Relaxed crystal structures

CeMgAu (P-62m), relaxed in r2SCAN:
{"group": "P-62m", "cell": {"a": 7.841, "c": 4.155}, "sites": [["Ce", "3f", 0.416, 0, 0], ["Mg", "3g", 0.762, 0, 0.5], ["Au", "1a", 0, 0, 0], ["Au", "2d", "1/3", "2/3", 0.5]]}

CeAuCd (P-62m), relaxed in r2SCAN:
{"group": "P-62m", "cell": {"a": 7.917, "c": 4.074}, "sites": [["Ce", "3f", 0.4085, 0, 0], ["Au", "1a", 0, 0, 0], ["Au", "2d", "1/3", "2/3", 0.5], ["Cd", "3g", 0.7467, 0, 0.5]]}

Sr2Au3Bi (Pmmn), relaxed in r2SCAN:
{"group": "Pmmn", "origin": 2, "cell": {"a": 4.833, "b": 8.199, "c": 8.356}, "sites": [["Sr", "4e", 0.25, 0.5068, 0.2379], ["Au", "2a", 0.25, 0.25, 0.5894], ["Au", "2a", 0.25, 0.25, 0.9185], ["Au", "2b", 0.25, 0.75, 0.924], ["Bi", "2b", 0.25, 0.75, 0.5865]]}

Sr2Au3Bi (P21/m), relaxed in PBEsol:
{"group": "P2_1/m", "cell": {"a": 7.562, "b": 4.795, "c": 8.45, "beta": 90.53}, "sites": [["Sr", "2e", 0.0034, 0.25, 0.7283], ["Sr", "2e", 0.4911, 0.25, 0.8093], ["Bi", "2e", 0.3036, 0.25, 0.4122], ["Au", "2e", 0.7931, 0.25, 0.0841], ["Au", "2e", 0.2016, 0.25, 0.0822], ["Au", "2e", 0.7065, 0.25, 0.4043]]}

Au2ZnAl2 (Pmmn), relaxed in r2SCAN:
{"group": "Pmmn", "origin": 2, "cell": {"a": 4.316, "b": 4.324, "c": 9.22}, "sites": [["Au", "2a", 0.25, 0.25, 0.0146], ["Au", "2a", 0.25, 0.25, 0.6545], ["Zn", "2b", 0.25, 0.75, 0.8132], ["Al", "2b", 0.25, 0.75, 0.1821], ["Al", "2b", 0.25, 0.75, 0.5014]]}

Au2ZnAl2 (P-3m1), relaxed in r2SCAN:
{"group": "P-3m1", "cell": {"a": 4.332, "c": 5.313}, "sites": [["Zn", "1a", 0, 0, 0], ["Au", "2d", "1/3", "2/3", 0.1901], ["Al", "2d", "1/3", "2/3", 0.6635]]}

SrAuGa (P213), relaxed in r2SCAN:
{"group": "P2_13", "cell": {"a": 6.795}, "sites": [["Sr", "4a", 0.1149, 0.1149, 0.1149], ["Au", "4a", 0.8275, 0.8275, 0.8275], ["Ga", "4a", 0.4214, 0.4214, 0.4214]]}

Sr2Au3Bi (Pmmn), no spin, relaxed in r2SCAN:
{"group": "Pmmn", "origin": 2, "cell": {"a": 4.833, "b": 8.199, "c": 8.356}, "sites": [["Sr", "4e", 0.25, 0.5068, 0.2379], ["Au", "2a", 0.25, 0.25, 0.5894], ["Au", "2a", 0.25, 0.25, 0.9185], ["Au", "2b", 0.25, 0.75, 0.924], ["Bi", "2b", 0.25, 0.75, 0.5865]]}

SrAuGa (Pnma), relaxed in r2SCAN:
{"group": "Pnma", "cell": {"a": 7.662, "b": 4.716, "c": 7.82}, "sites": [["Sr", "4c", 0.0089, 0.25, 0.6952], ["Au", "4c", 0.3013, 0.25, 0.4045], ["Ga", "4c", 0.1727, 0.25, 0.0788]]}
